Relaxed surfaces of Zr2Al (P63/mmc)

Miller indices refer to the conventional cell with roughly a = 4.8 Å, c = 5.8 Å. A slab's termination, or an adsorbate's site, needn't be the most stable one. Unless it was free, the lattice is the bulk crystal's, which may come from another functional.

A (11-20) slab (10 Al and 20 Zr atoms), relaxed in PBEsol:
30
Lattice="5.8565 0 0 0 8.4164 0 0 0 24.7185" pbc="T T F"
Al 1.464 2.709 7.498
Zr 4.392 2.849 7.514
Zr 1.464 5.568 7.514
Al 4.392 5.707 7.498
Zr 0 0 7.655
Zr 2.928 0 7.655
Al 4.392 1.419 9.931
Zr 0 4.208 9.867
Zr 2.928 4.208 9.867
Al 1.464 6.997 9.931
Zr 1.464 1.403 9.967
Zr 4.392 7.013 9.967
Zr 0 0 12.359
Zr 2.928 0 12.359
Al 1.464 2.842 12.359
Zr 4.392 2.795 12.359
Zr 1.464 5.621 12.359
Al 4.392 5.574 12.359
Zr 1.464 1.403 14.752
Al 4.392 1.419 14.788
Al 1.464 6.997 14.788
Zr 4.392 7.013 14.752
Zr 0 4.208 14.852
Zr 2.928 4.208 14.852
Zr 0 0 17.063
Zr 2.928 0 17.063
Al 1.464 2.709 17.221
Zr 4.392 2.849 17.205
Zr 1.464 5.568 17.205
Al 4.392 5.707 17.221

A (11-20) slab with Zr6 beyond the crystal's formula (18 Al and 42 Zr atoms), relaxed in PBEsol:
60
Lattice="8.4164 0 0 0 11.7131 0 0 0 24.7185" pbc="T T F"
Zr 2.429 4.394 6.978
Zr 2.836 1.546 7.541
Al 5.697 1.456 7.476
Zr 2.834 7.234 7.547
Al 5.694 7.332 7.478
Al 2.698 10.247 7.485
Zr 5.569 10.249 7.501
Zr 8.324 2.911 7.605
Zr 5.356 4.397 7.596
Zr 8.321 5.881 7.601
Zr 8.415 8.812 7.66
Zr 0 11.682 7.665
Zr 1.444 4.396 9.831
Zr 4.193 11.7 9.85
Al 1.4 1.466 9.946
Zr 4.22 2.921 9.946
Al 6.997 4.397 9.925
Al 1.382 7.318 9.948
Zr 4.189 8.8 9.854
Al 6.976 10.247 9.933
Zr 7.001 1.452 9.959
Zr 4.216 5.861 9.958
Zr 6.984 7.335 9.967
Zr 1.38 10.244 9.965
Zr 0.005 2.948 12.328
Al 2.805 4.384 12.315
Zr 2.799 7.33 12.344
Al 2.83 10.261 12.349
Zr 0 0 12.359
Zr 2.804 1.459 12.358
Al 5.587 1.452 12.369
Zr 5.617 4.383 12.375
Zr 0 5.857 12.359
Al 5.611 7.33 12.404
Zr 8.412 8.765 12.39
Zr 5.612 10.254 12.36
Al 1.44 1.466 14.786
Zr 7.036 1.469 14.754
Zr 1.433 4.378 14.751
Al 7.035 4.395 14.77
Zr 4.2 5.852 14.76
Al 1.419 7.316 14.794
Zr 4.196 8.792 14.773
Al 7.017 10.247 14.772
Zr 1.415 10.261 14.759
Zr 4.224 0.013 14.869
Zr 4.227 2.913 14.864
Zr 6.972 7.317 14.887
Zr 0 0.031 17.053
Zr 0.001 2.902 17.058
Zr 0.095 5.832 17.118
Zr 3.06 7.316 17.122
Zr 0.093 8.802 17.114
Zr 2.847 1.464 17.218
Al 5.719 1.466 17.234
Al 2.722 4.381 17.241
Zr 5.583 4.479 17.171
Zr 5.58 10.167 17.177
Al 2.719 10.257 17.242
Zr 5.987 7.319 17.741

A (11-20) slab with Al3 beyond the crystal's formula (12 Al and 18 Zr atoms), relaxed in PBEsol:
30
Lattice="5.8565 0 0 0 8.4164 0 0 0 24.7185" pbc="T T F"
Al 1.561 2.731 7.501
Zr 4.459 2.827 7.501
Zr 1.398 5.589 7.501
Al 4.295 5.686 7.501
Zr 2.928 0 7.575
Al 0 0 7.767
Zr 0 4.208 9.834
Al 4.392 1.426 9.939
Zr 2.928 4.208 9.882
Al 1.464 6.99 9.939
Zr 1.469 1.389 9.954
Zr 4.388 7.028 9.954
Zr 0 0 12.359
Zr 2.928 0 12.359
Al 1.455 2.818 12.359
Zr 4.379 2.81 12.359
Zr 1.477 5.607 12.359
Al 4.402 5.598 12.359
Zr 1.469 1.389 14.765
Al 4.392 1.426 14.78
Zr 2.928 4.208 14.837
Al 1.464 6.99 14.78
Zr 4.388 7.028 14.765
Zr 0 4.208 14.885
Al 0 0 16.952
Zr 2.928 0 17.143
Al 1.561 2.731 17.217
Zr 4.459 2.827 17.218
Zr 1.398 5.589 17.218
Al 4.295 5.686 17.217

A (11-20) slab with Zr12 beyond the crystal's formula (16 Al and 44 Zr atoms), relaxed in PBEsol:
60
Lattice="5.8565 0 0 0 16.8329 0 0 0 24.7185" pbc="T T F"
Zr 1.464 11.004 7.092
Zr 4.392 14.245 7.092
Al 1.464 2.711 7.452
Zr 4.392 2.856 7.507
Zr 1.464 5.561 7.507
Al 4.392 5.706 7.452
Zr 2.933 0.01 7.602
Zr 5.851 0.01 7.602
Zr 0.005 8.406 7.602
Zr 2.923 8.406 7.602
Zr 4.392 11.334 7.664
Zr 1.464 13.915 7.664
Zr 0 4.208 9.82
Zr 2.928 4.208 9.82
Zr 1.464 1.401 9.928
Al 4.392 1.392 9.91
Al 1.464 7.025 9.91
Zr 4.392 7.016 9.928
Zr 1.464 9.863 9.888
Zr 4.392 15.386 9.888
Al 4.392 9.812 9.999
Zr 0 12.625 10.004
Zr 2.928 12.625 10.004
Al 1.464 15.437 9.999
Al 1.464 2.805 12.337
Zr 4.392 2.803 12.304
Zr 1.464 5.613 12.304
Al 4.392 5.611 12.337
Zr 0 0 12.359
Zr 2.928 0 12.359
Zr 0 8.416 12.359
Zr 2.928 8.416 12.359
Al 1.464 11.221 12.382
Zr 4.392 11.22 12.415
Zr 1.464 14.029 12.415
Al 4.392 14.028 12.382
Al 4.392 1.396 14.72
Zr 0 4.208 14.714
Zr 2.928 4.208 14.714
Al 1.464 7.021 14.72
Zr 1.464 1.446 14.83
Zr 4.392 6.97 14.83
Zr 1.464 9.817 14.79
Al 4.392 9.808 14.808
Al 1.464 15.441 14.808
Zr 4.392 15.432 14.79
Zr 0 12.625 14.899
Zr 2.928 12.625 14.899
Zr 4.392 2.918 17.055
Zr 1.464 5.499 17.055
Zr 2.933 8.427 17.117
Zr 5.851 8.427 17.117
Zr 0.005 16.823 17.117
Zr 2.923 16.823 17.117
Zr 4.392 11.272 17.211
Zr 1.464 13.977 17.211
Al 1.464 11.127 17.267
Al 4.392 14.122 17.267
Zr 1.464 2.588 17.627
Zr 4.392 5.829 17.627

A (11-20) slab with Zr4 beyond the crystal's formula (18 Al and 40 Zr atoms), relaxed in PBEsol:
58
Lattice="8.4164 0 0 0 11.7131 0 0 0 24.7185" pbc="T T F"
Al 5.632 1.442 7.523
Zr 2.78 1.527 7.527
Al 2.705 10.234 7.464
Zr 2.777 7.225 7.56
Al 5.624 7.35 7.556
Zr 5.582 10.249 7.581
Zr 8.171 2.92 7.673
Zr 5.363 4.401 7.749
Zr 8.161 5.883 7.665
Zr 0.044 8.776 7.674
Zr 0.04 11.706 7.668
Zr 1.631 4.402 9.58
Zr 4.176 0.005 9.867
Al 1.419 1.489 9.932
Zr 4.222 2.816 9.922
Zr 4.18 8.781 9.893
Al 7.03 10.245 9.947
Zr 7.017 1.425 9.98
Al 7.135 4.402 9.98
Zr 4.228 5.969 9.96
Al 1.408 7.298 9.968
Zr 7.003 7.361 10.017
Zr 1.418 10.242 9.963
Al 2.761 4.389 12.244
Zr 0.017 2.962 12.291
Zr 5.594 4.375 12.31
Zr 5.613 10.255 12.345
Zr 0 0 12.359
Al 5.587 1.449 12.36
Zr 2.803 1.458 12.374
Zr 0 5.857 12.359
Zr 2.823 7.338 12.408
Zr 8.4 8.751 12.427
Al 2.829 10.264 12.359
Al 5.655 7.324 12.474
Zr 1.414 4.352 14.702
Al 1.281 7.311 14.738
Zr 1.399 10.288 14.738
Al 1.387 1.468 14.771
Zr 6.998 1.471 14.755
Zr 4.237 2.932 14.825
Al 7.008 4.416 14.75
Zr 4.188 5.744 14.759
Zr 4.194 8.897 14.797
Al 6.998 10.225 14.787
Zr 4.24 11.708 14.851
Zr 6.785 7.311 15.139
Zr 8.373 2.937 17.045
Zr 3.053 7.312 16.97
Zr 0.245 8.793 17.046
Zr 8.376 0.007 17.051
Zr 2.834 1.464 17.138
Zr 0.256 5.831 17.053
Al 2.792 4.363 17.162
Zr 5.64 4.489 17.158
Zr 5.636 10.187 17.192
Al 2.785 10.271 17.195
Al 5.712 1.479 17.255

A (11-20) slab with Zr18 beyond the crystal's formula (14 Al and 46 Zr atoms), relaxed in PBEsol:
60
Lattice="5.8565 0 0 0 16.8329 0 0 0 24.7185" pbc="T T F"
Zr 1.464 2.477 6.963
Zr 1.464 10.889 6.954
Zr 4.392 14.043 7.33
Al 4.392 5.66 7.452
Zr 4.392 11.103 7.516
Zr 4.392 2.822 7.6
Zr 1.464 5.397 7.575
Zr 0.007 8.331 7.579
Zr 2.921 8.331 7.579
Zr 2.935 16.807 7.611
Zr 5.85 16.807 7.611
Zr 1.464 13.761 7.818
Zr 1.464 1.476 9.821
Zr 1.464 9.86 9.805
Zr 0.002 4.23 9.935
Zr 2.927 4.23 9.935
Al 1.464 7.009 9.902
Zr 4.392 6.989 9.937
Zr 3.027 12.57 9.95
Zr 5.757 12.57 9.95
Zr 4.392 15.406 9.923
Al 4.392 1.404 10.002
Al 4.392 9.789 9.962
Al 1.464 15.512 10.003
Al 1.464 2.805 12.329
Zr 1.464 5.64 12.334
Al 1.464 11.179 12.332
Zr 1.464 13.995 12.325
Zr 0 0 12.359
Zr 2.928 0 12.359
Zr 4.392 2.838 12.393
Al 4.392 5.654 12.386
Zr 0 8.416 12.359
Zr 2.928 8.416 12.359
Zr 4.392 11.192 12.384
Al 4.392 14.028 12.389
Al 4.392 1.321 14.716
Al 1.464 15.429 14.716
Zr 1.464 1.427 14.795
Zr 0.099 4.263 14.769
Zr 2.829 4.263 14.769
Al 1.464 7.044 14.756
Zr 1.464 9.844 14.782
Al 4.392 9.824 14.816
Zr 2.93 12.603 14.784
Zr 5.855 12.603 14.784
Zr 4.392 6.973 14.913
Zr 4.392 15.357 14.898
Zr 4.392 3.072 16.9
Zr 0.007 0.026 17.107
Zr 2.922 0.026 17.107
Zr 2.936 8.502 17.139
Zr 5.849 8.502 17.139
Zr 4.392 11.436 17.143
Zr 1.464 14.01 17.119
Zr 1.464 5.729 17.202
Al 1.464 11.173 17.266
Zr 1.464 2.79 17.389
Zr 4.392 5.944 17.764
Zr 4.392 14.356 17.756
